Relaxed structures from a DFT study of interstitial Mg at the threading edge (a-type) dislocation in GaN (P63mc)

They can include metastable forms and reference structures, such as a clean host or a free molecule. Learned potentials proposed many of the starting structures, and made any amorphous part.

The defect in the dipole's cell (Ga340MgN340, charge -1, net moment 1 μB), relaxed in r2SCAN:
681
Lattice="27.1054 0 -0.0001 1.511 27.6512 -0.0001 0 0 10.3674" pbc="T T T"
Ga 19.522 1.523 0
Ga 12.818 1.769 -0.001
Ga 7.868 4.751 -0.001
Ga 9.045 16.001 -0.001
Ga 10.603 18.737 -0.001
Ga 7.508 18.807 -0.001
Ga 18.38 21.125 0
Ga 15.371 21.306 0.002
Ga 21.023 23.534 0.042
Ga 17.434 23.919 0.006
Ga 14.091 24.094 -0.001
Ga 19.349 26.437 0.002
Ga 15.921 26.668 0.003
Ga 12.54 26.848 0
Ga 21.034 20.712 0.21
N 2.093 7.354 1.949
N 5.213 7.789 1.949
N 6.782 7.799 1.95
N 17.98 9.81 1.942
N 21.078 9.776 1.94
N 14.909 9.943 1.945
N 24.17 9.853 1.939
N 27.212 10.043 1.938
N 11.88 10.131 1.943
N 3.037 10.365 1.92
N 8.944 10.406 1.922
N 5.99 10.64 1.898
N 19.527 12.559 1.928
N 22.575 12.579 1.926
N 16.503 12.695 1.937
N 25.586 12.763 1.932
N 13.507 12.898 1.94
N 1.44 13.053 1.931
N 10.533 13.121 1.936
N 4.441 13.281 1.926
N 7.528 13.301 1.927
N 21.04 15.29 1.898
N 18.043 15.424 1.925
N 24.033 15.46 1.919
N 15.074 15.665 1.936
N 26.985 15.768 1.93
N 12.082 15.865 1.939
N 2.895 15.977 1.933
N 9.056 16.019 1.938
N 5.974 16.057 1.936
N 19.58 18.089 1.904
N 22.492 18.093 1.884
N 16.671 18.415 1.922
N 25.389 18.486 1.919
N 13.664 18.611 1.941
N 1.309 18.687 1.934
N 10.61 18.75 1.943
N 4.397 18.795 1.94
N 7.511 18.814 1.943
N 23.569 21.172 1.931
N 26.656 21.348 1.945
N 2.721 21.489 1.947
N 12.271 21.452 1.95
N 5.911 21.554 1.949
N 19.524 1.513 1.966
N 16.195 1.574 1.965
N 22.862 1.565 1.963
N 12.813 1.747 1.964
N 26.257 1.728 1.961
N 2.565 1.916 1.964
N 9.418 1.929 1.966
N 5.995 2.094 1.971
N 17.886 4.266 1.959
N 21.165 4.253 1.958
N 24.472 4.329 1.958
N 14.592 4.361 1.96
N 0.731 4.494 1.96
N 11.244 4.532 1.963
N 4.169 4.707 1.969
N 7.819 4.725 1.971
N 19.526 7.002 1.951
N 22.732 7.024 1.95
N 16.328 7.065 1.952
N 25.953 7.138 1.951
N 13.126 7.202 1.954
N 9.895 7.404 1.951
N 18.505 21.145 1.975
N 15.415 21.305 1.95
N 9.099 21.541 1.95
N 21.057 23.625 2.011
N 17.454 23.891 1.968
N 24.611 23.904 1.961
N 14.097 24.072 1.96
N 27.996 24.093 1.954
N 4.218 24.234 1.955
N 10.788 24.22 1.958
N 7.506 24.278 1.957
N 19.347 26.435 1.975
N 22.728 26.443 1.97
N 15.921 26.64 1.966
N 26.162 26.639 1.962
N 2.459 26.824 1.96
N 12.539 26.823 1.963
N 5.837 26.978 1.963
N 9.174 26.978 1.964
Ga 22.254 19.907 2.447
Ga 19.843 19.904 2.494
Ga 17.852 0.646 2.592
Ga 21.197 0.65 2.591
Ga 14.467 0.822 2.595
Ga 24.592 0.821 2.591
Ga 0.895 1.006 2.591
Ga 11.081 1.006 2.593
Ga 4.311 1.178 2.588
Ga 7.679 1.178 2.589
Ga 16.223 3.421 2.591
Ga 19.522 3.36 2.591
Ga 22.83 3.41 2.59
Ga 12.884 3.584 2.592
Ga 26.186 3.563 2.59
Ga 2.484 3.753 2.594
Ga 9.5 3.769 2.595
Ga 5.997 3.969 2.595
Ga 17.913 6.109 2.59
Ga 21.135 6.096 2.589
Ga 14.692 6.205 2.59
Ga 24.371 6.169 2.588
Ga 0.527 6.328 2.588
Ga 11.454 6.37 2.589
Ga 3.818 6.527 2.589
Ga 8.178 6.548 2.592
Ga 19.522 8.842 2.59
Ga 16.407 8.907 2.592
Ga 22.648 8.863 2.589
Ga 13.328 9.046 2.593
Ga 25.755 8.974 2.591
Ga 1.701 9.178 2.593
Ga 10.294 9.236 2.595
Ga 4.613 9.544 2.587
Ga 7.38 9.56 2.587
Ga 17.982 11.645 2.588
Ga 21.058 11.607 2.585
Ga 24.131 11.686 2.586
Ga 14.947 11.788 2.59
Ga 27.154 11.885 2.587
Ga 11.947 11.983 2.59
Ga 3.011 12.186 2.588
Ga 8.975 12.228 2.59
Ga 5.991 12.395 2.589
Ga 19.513 14.379 2.578
Ga 22.575 14.398 2.576
Ga 16.497 14.533 2.586
Ga 25.591 14.595 2.582
Ga 13.519 14.749 2.588
Ga 1.446 14.885 2.585
Ga 10.528 14.954 2.59
Ga 4.453 15.085 2.59
Ga 7.509 15.106 2.591
Ga 21.038 17.076 2.571
Ga 18.043 17.248 2.584
Ga 24.037 17.279 2.57
Ga 15.112 17.515 2.586
Ga 26.96 17.607 2.578
Ga 12.102 17.705 2.589
Ga 2.879 17.8 2.587
Ga 9.048 17.843 2.591
Ga 5.959 17.878 2.59
Ga 16.885 20.239 2.619
Ga 25.17 20.305 2.595
Ga 13.805 20.446 2.595
Ga 1.172 20.512 2.587
Ga 4.333 20.622 2.588
Ga 7.504 20.643 2.589
Ga 10.666 20.581 2.59
Ga 19.109 22.928 2.616
Ga 22.953 22.93 2.584
Ga 15.721 23.117 2.593
Ga 26.36 23.161 2.579
Ga 2.589 23.316 2.584
Ga 12.408 23.281 2.588
Ga 5.873 23.387 2.586
Ga 9.136 23.374 2.588
Ga 21.039 25.517 2.6
Ga 17.58 25.712 2.601
Ga 24.491 25.727 2.591
Ga 14.19 25.899 2.593
Ga 27.904 25.918 2.588
Ga 4.178 26.07 2.587
Ga 7.507 26.118 2.588
Ga 10.828 26.058 2.589
N 21.901 19.849 4.403
N 20.335 19.879 4.424
N 17.916 6.115 4.544
N 21.129 6.104 4.543
N 14.715 6.207 4.543
N 24.348 6.175 4.541
N 0.447 6.32 4.537
N 11.537 6.359 4.54
N 3.561 6.487 4.518
N 8.44 6.506 4.52
N 19.519 8.835 4.534
N 16.409 8.897 4.535
N 22.643 8.857 4.533
N 13.345 9.031 4.535
N 25.74 8.963 4.531
N 1.663 9.159 4.528
N 10.335 9.212 4.531
N 4.541 9.529 4.499
N 7.455 9.545 4.5
N 17.973 11.627 4.527
N 21.057 11.592 4.525
N 24.14 11.668 4.524
N 14.942 11.771 4.532
N 27.161 11.87 4.527
N 11.941 11.96 4.533
N 3.007 12.18 4.519
N 8.98 12.22 4.521
N 5.992 12.358 4.509
N 19.504 14.352 4.511
N 22.589 14.37 4.509
N 16.496 14.521 4.525
N 25.6 14.584 4.519
N 13.507 14.723 4.531
N 1.455 14.874 4.523
N 10.518 14.94 4.53
N 4.459 15.067 4.523
N 7.501 15.088 4.525
N 21.048 17.019 4.485
N 18.087 17.257 4.511
N 24.019 17.275 4.497
N 15.116 17.482 4.529
N 26.948 17.595 4.521
N 12.099 17.689 4.534
N 2.874 17.791 4.529
N 9.042 17.832 4.534
N 5.955 17.87 4.532
N 16.996 20.192 4.532
N 24.998 20.291 4.539
N 13.838 20.438 4.546
N 28.221 20.509 4.539
N 4.313 20.623 4.54
N 7.498 20.644 4.541
N 10.673 20.578 4.543
N 19.21 23.055 4.54
N 26.334 23.17 4.543
N 2.578 23.329 4.546
N 5.869 23.399 4.546
N 9.135 23.385 4.548
N 17.848 0.685 4.561
N 21.205 0.689 4.56
N 14.465 0.854 4.557
N 24.593 0.851 4.554
N 0.893 1.034 4.554
N 11.081 1.032 4.557
N 4.315 1.21 4.559
N 7.674 1.21 4.56
N 16.221 3.443 4.553
N 19.523 3.382 4.553
N 22.831 3.434 4.551
N 12.89 3.602 4.552
N 26.178 3.583 4.55
N 2.471 3.768 4.557
N 9.513 3.78 4.559
N 5.996 4.029 4.571
N 22.892 22.951 4.554
N 15.755 23.127 4.556
N 12.415 23.293 4.55
N 21.052 25.591 4.576
N 17.582 25.759 4.564
N 24.486 25.754 4.557
N 14.191 25.922 4.556
N 27.9 25.943 4.552
N 4.179 26.096 4.552
N 7.505 26.138 4.552
N 10.824 26.082 4.554
Ga 4.887 7.706 5.083
Ga 7.112 7.722 5.085
Ga 19.662 18.142 5.149
Ga 19.524 1.534 5.182
Ga 16.192 1.597 5.183
Ga 22.861 1.592 5.182
Ga 12.819 1.767 5.183
Ga 26.25 1.752 5.181
Ga 2.558 1.937 5.181
Ga 9.426 1.947 5.182
Ga 5.997 2.124 5.178
Ga 17.886 4.279 5.18
Ga 21.162 4.268 5.18
Ga 24.464 4.346 5.178
Ga 14.598 4.374 5.179
Ga 0.71 4.506 5.175
Ga 11.266 4.54 5.176
Ga 4.123 4.733 5.181
Ga 7.869 4.75 5.183
Ga 19.524 7.006 5.179
Ga 22.718 7.029 5.178
Ga 16.34 7.066 5.179
Ga 25.908 7.14 5.176
Ga 13.173 7.2 5.177
Ga 1.946 7.346 5.176
Ga 10.046 7.393 5.178
Ga 17.978 9.804 5.18
Ga 21.074 9.772 5.179
Ga 24.164 9.847 5.18
Ga 14.916 9.935 5.181
Ga 27.195 10.036 5.18
Ga 11.899 10.118 5.182
Ga 3.014 10.365 5.176
Ga 8.971 10.405 5.177
Ga 5.992 10.564 5.165
Ga 19.521 12.55 5.177
Ga 22.58 12.568 5.177
Ga 16.5 12.691 5.178
Ga 25.591 12.756 5.176
Ga 13.501 12.882 5.18
Ga 1.447 13.046 5.177
Ga 10.529 13.111 5.181
Ga 4.455 13.254 5.179
Ga 7.517 13.274 5.18
Ga 21.04 15.267 5.178
Ga 18.056 15.435 5.172
Ga 24.027 15.459 5.169
Ga 15.07 15.648 5.179
Ga 12.077 15.85 5.181
Ga 26.99 15.757 5.174
Ga 2.903 15.962 5.179
Ga 5.973 16.044 5.181
Ga 9.047 16.002 5.183
Ga 22.442 18.109 5.154
Ga 16.698 18.407 5.18
Ga 25.355 18.466 5.176
Ga 13.684 18.593 5.18
Ga 1.291 18.674 5.179
Ga 10.614 18.738 5.184
Ga 4.389 18.787 5.181
Ga 7.507 18.807 5.183
Mg 18.819 21.117 5.154
Ga 23.252 21.125 5.162
Ga 15.53 21.269 5.173
Ga 26.547 21.336 5.169
Ga 12.304 21.446 5.181
Ga 2.682 21.488 5.177
Ga 9.105 21.54 5.181
Ga 5.9 21.557 5.18
Ga 20.998 23.695 5.189
Ga 17.527 23.896 5.181
Ga 24.567 23.906 5.177
Ga 14.129 24.073 5.181
Ga 27.971 24.103 5.177
Ga 4.21 24.247 5.179
Ga 10.798 24.23 5.181
Ga 7.507 24.288 5.18
Ga 19.347 26.471 5.186
Ga 22.726 26.481 5.19
Ga 15.93 26.661 5.187
Ga 26.15 26.661 5.183
Ga 2.452 26.846 5.181
Ga 12.547 26.839 5.183
Ga 5.839 26.999 5.18
Ga 9.174 26.996 5.18
N 19.524 1.511 7.149
N 22.86 1.562 7.149
N 12.813 1.747 7.148
N 26.256 1.727 7.145
N 2.565 1.915 7.147
N 9.418 1.929 7.149
N 17.886 4.266 7.143
N 21.165 4.253 7.142
N 24.471 4.328 7.142
N 14.592 4.361 7.144
N 0.731 4.493 7.144
N 11.244 4.532 7.146
N 19.526 7.002 7.135
N 22.732 7.025 7.134
N 16.328 7.065 7.136
N 25.953 7.138 7.135
N 13.126 7.202 7.138
N 2.092 7.354 7.132
N 9.895 7.404 7.135
N 5.213 7.789 7.132
N 6.782 7.799 7.133
N 17.98 9.811 7.126
N 21.078 9.778 7.124
N 14.91 9.943 7.128
N 24.169 9.854 7.123
N 27.211 10.044 7.122
N 11.88 10.131 7.127
N 3.037 10.365 7.104
N 8.944 10.406 7.106
N 5.99 10.64 7.081
N 19.528 12.564 7.114
N 22.574 12.584 7.112
N 16.503 12.697 7.119
N 25.585 12.766 7.114
N 13.507 12.899 7.124
N 1.44 13.054 7.115
N 10.533 13.121 7.119
N 4.441 13.281 7.109
N 7.528 13.301 7.111
N 21.038 15.304 7.099
N 18.044 15.428 7.103
N 24.03 15.467 7.098
N 15.072 15.666 7.122
N 26.985 15.769 7.114
N 12.081 15.865 7.122
N 2.894 15.978 7.117
N 9.056 16.019 7.121
N 5.974 16.057 7.12
N 19.57 18.132 7.065
N 22.494 18.142 7.064
N 16.663 18.424 7.121
N 25.39 18.482 7.108
N 13.661 18.609 7.122
N 1.307 18.686 7.118
N 10.609 18.749 7.126
N 4.395 18.794 7.123
N 7.51 18.814 7.126
N 23.492 21.145 7.082
N 15.423 21.304 7.118
N 26.636 21.348 7.107
N 2.714 21.488 7.124
N 9.098 21.541 7.131
N 12.272 21.452 7.129
N 5.909 21.554 7.13
N 17.458 23.887 7.146
N 24.608 23.894 7.135
N 14.097 24.072 7.14
N 27.993 24.09 7.135
N 4.216 24.233 7.138
N 10.788 24.22 7.14
N 7.506 24.277 7.139
N 26.16 26.636 7.145
N 2.458 26.823 7.142
N 12.539 26.823 7.146
N 5.836 26.978 7.146
N 9.174 26.977 7.147
N 16.196 1.572 7.151
N 5.995 2.093 7.154
N 4.169 4.707 7.152
N 7.819 4.725 7.154
N 18.533 21.13 7.167
N 21.045 23.599 7.177
N 19.349 26.432 7.161
N 22.724 26.436 7.163
N 15.921 26.64 7.15
Ga 21.031 17.12 7.728
Ga 18.052 17.261 7.748
Ga 24.02 17.293 7.749
Ga 25.14 20.309 7.735
Ga 17.855 0.64 7.778
Ga 21.194 0.643 7.778
Ga 14.468 0.821 7.777
Ga 24.591 0.819 7.774
Ga 0.894 1.005 7.774
Ga 11.081 1.006 7.776
Ga 4.311 1.178 7.771
Ga 7.679 1.178 7.772
Ga 16.224 3.42 7.775
Ga 19.523 3.358 7.775
Ga 22.829 3.408 7.774
Ga 12.884 3.583 7.775
Ga 26.185 3.562 7.773
Ga 2.484 3.753 7.778
Ga 9.501 3.769 7.779
Ga 5.997 3.969 7.778
Ga 17.913 6.109 7.774
Ga 21.135 6.095 7.773
Ga 14.693 6.205 7.774
Ga 24.371 6.168 7.772
Ga 0.527 6.328 7.771
Ga 11.454 6.37 7.773
Ga 3.818 6.527 7.773
Ga 8.178 6.548 7.775
Ga 19.522 8.842 7.773
Ga 16.407 8.908 7.775
Ga 22.648 8.864 7.773
Ga 13.328 9.046 7.776
Ga 25.755 8.975 7.774
Ga 1.7 9.178 7.776
Ga 10.294 9.236 7.778
Ga 4.612 9.544 7.771
Ga 7.38 9.56 7.771
Ga 17.982 11.647 7.771
Ga 21.058 11.61 7.769
Ga 24.13 11.689 7.77
Ga 14.948 11.789 7.773
Ga 27.153 11.886 7.769
Ga 11.947 11.983 7.773
Ga 3.01 12.186 7.771
Ga 8.974 12.228 7.773
Ga 5.99 12.395 7.773
Ga 19.51 14.387 7.763
Ga 22.576 14.406 7.762
Ga 16.498 14.535 7.766
Ga 25.587 14.6 7.763
Ga 13.519 14.749 7.771
Ga 1.446 14.885 7.768
Ga 10.527 14.954 7.773
Ga 4.452 15.085 7.773
Ga 7.509 15.106 7.775
Ga 15.11 17.519 7.77
Ga 26.959 17.606 7.767
Ga 12.1 17.705 7.772
Ga 2.878 17.801 7.771
Ga 9.047 17.843 7.774
Ga 5.959 17.878 7.773
Ga 19.867 19.954 7.77
Ga 22.156 19.956 7.756
Ga 16.923 20.267 7.755
Ga 13.81 20.447 7.76
Ga 1.161 20.514 7.757
Ga 4.329 20.623 7.766
Ga 7.503 20.644 7.77
Ga 10.667 20.582 7.769
Ga 19.064 22.86 7.8
Ga 22.958 22.908 7.767
Ga 15.716 23.114 7.76
Ga 26.361 23.156 7.759
Ga 2.588 23.314 7.765
Ga 12.407 23.28 7.767
Ga 5.873 23.386 7.768
Ga 9.136 23.373 7.769
Ga 21.033 25.481 7.788
Ga 17.581 25.707 7.775
Ga 24.491 25.718 7.77
Ga 14.189 25.898 7.773
Ga 27.904 25.917 7.769
Ga 4.178 26.07 7.77
Ga 7.506 26.118 7.77
Ga 10.828 26.058 7.771
N 17.853 0.66 9.747
N 21.195 0.663 9.746
N 14.464 0.857 9.74
N 24.595 0.858 9.736
N 0.896 1.04 9.737
N 11.078 1.037 9.74
N 4.316 1.214 9.742
N 7.673 1.213 9.743
N 16.225 3.436 9.737
N 19.522 3.374 9.737
N 22.827 3.426 9.735
N 12.89 3.603 9.736
N 26.178 3.586 9.734
N 2.472 3.77 9.741
N 9.513 3.783 9.743
N 17.917 6.113 9.728
N 21.129 6.101 9.727
N 14.717 6.205 9.727
N 24.346 6.173 9.725
N 0.446 6.321 9.721
N 11.537 6.358 9.723
N 3.562 6.487 9.701
N 8.44 6.506 9.703
N 19.519 8.835 9.718
N 16.409 8.895 9.719
N 22.642 8.856 9.717
N 13.344 9.027 9.718
N 25.739 8.962 9.715
N 1.664 9.157 9.711
N 10.334 9.211 9.714
N 4.542 9.527 9.682
N 7.455 9.544 9.683
N 17.974 11.627 9.711
N 21.057 11.594 9.708
N 24.137 11.67 9.708
N 14.936 11.762 9.714
N 27.165 11.863 9.71
N 11.939 11.958 9.716
N 3.01 12.176 9.702
N 8.979 12.219 9.705
N 5.993 12.356 9.692
N 19.503 14.36 9.697
N 22.588 14.381 9.695
N 16.473 14.498 9.705
N 25.616 14.567 9.7
N 13.499 14.72 9.715
N 1.464 14.866 9.706
N 10.514 14.937 9.713
N 4.464 15.063 9.706
N 7.501 15.085 9.708
N 21.037 17.078 9.658
N 18.012 17.199 9.681
N 24.071 17.239 9.677
N 15.083 17.483 9.713
N 26.985 17.58 9.706
N 12.082 17.684 9.717
N 2.893 17.784 9.712
N 9.037 17.828 9.717
N 5.96 17.866 9.715
N 19.595 19.84 9.729
N 22.484 19.86 9.699
N 16.792 20.234 9.715
N 25.275 20.295 9.684
N 13.76 20.435 9.717
N 1.211 20.508 9.712
N 4.344 20.621 9.719
N 7.5 20.643 9.723
N 10.647 20.576 9.723
N 23.062 22.935 9.724
N 15.689 23.139 9.735
N 26.393 23.184 9.73
N 2.6 23.336 9.729
N 12.393 23.298 9.733
N 5.875 23.402 9.73
N 9.13 23.387 9.731
N 17.571 25.756 9.743
N 24.504 25.77 9.737
N 14.181 25.935 9.738
N 27.911 25.957 9.733
N 4.184 26.102 9.735
N 7.505 26.142 9.735
N 10.82 26.087 9.737
N 5.997 4.031 9.754
N 19.017 22.92 9.765
N 21.035 25.477 9.768
Ga 4.887 7.706 10.267
Ga 7.113 7.721 10.269
Ga 5.992 10.563 10.349
Ga 21.039 15.296 10.341
Ga 22.505 18.082 10.331
Ga 25.399 18.463 10.343
Ga 23.679 21.162 10.336
Ga 16.196 1.588 10.366
Ga 22.856 1.581 10.364
Ga 26.252 1.756 10.364
Ga 2.56 1.941 10.364
Ga 9.425 1.95 10.366
Ga 5.997 2.127 10.362
Ga 17.887 4.275 10.364
Ga 21.161 4.264 10.364
Ga 24.461 4.343 10.361
Ga 14.6 4.371 10.362
Ga 0.71 4.507 10.359
Ga 11.266 4.54 10.36
Ga 4.123 4.734 10.365
Ga 19.525 7.005 10.363
Ga 22.717 7.028 10.361
Ga 16.341 7.064 10.362
Ga 25.907 7.138 10.359
Ga 13.173 7.197 10.361
Ga 1.946 7.345 10.36
Ga 10.046 7.393 10.362
Ga 17.978 9.804 10.364
Ga 21.074 9.773 10.363
Ga 24.162 9.847 10.363
Ga 14.913 9.93 10.365
Ga 27.196 10.032 10.363
Ga 11.898 10.116 10.365
Ga 3.015 10.363 10.359
Ga 8.971 10.404 10.361
Ga 19.522 12.553 10.36
Ga 22.577 12.574 10.359
Ga 16.492 12.678 10.362
Ga 25.597 12.747 10.36
Ga 13.499 12.879 10.363
Ga 1.45 13.041 10.36
Ga 10.527 13.109 10.364
Ga 4.456 13.252 10.362
Ga 7.517 13.273 10.364
Ga 18.026 15.403 10.357
Ga 24.049 15.441 10.353
Ga 15.06 15.644 10.359
Ga 27.001 15.748 10.356
Ga 12.071 15.847 10.365
Ga 2.909 15.958 10.362
Ga 5.975 16.042 10.365
Ga 19.558 18.065 10.351
Ga 16.66 18.397 10.351
Ga 13.656 18.593 10.365
Ga 1.317 18.673 10.36
Ga 4.4 18.787 10.364
Ga 26.7 21.357 10.359
Ga 2.735 21.496 10.362
Ga 9.095 21.543 10.366
Ga 12.257 21.453 10.366
Ga 5.913 21.559 10.364
Ga 24.634 23.938 10.36
Ga 28.004 24.123 10.361
Ga 10.786 24.237 10.365
Ga 4.221 24.255 10.363
Ga 7.507 24.293 10.364
Ga 22.717 26.441 10.366
Ga 26.161 26.674 10.366
Ga 2.459 26.855 10.364
Ga 5.841 27.003 10.363
Ga 9.172 27.001 10.364
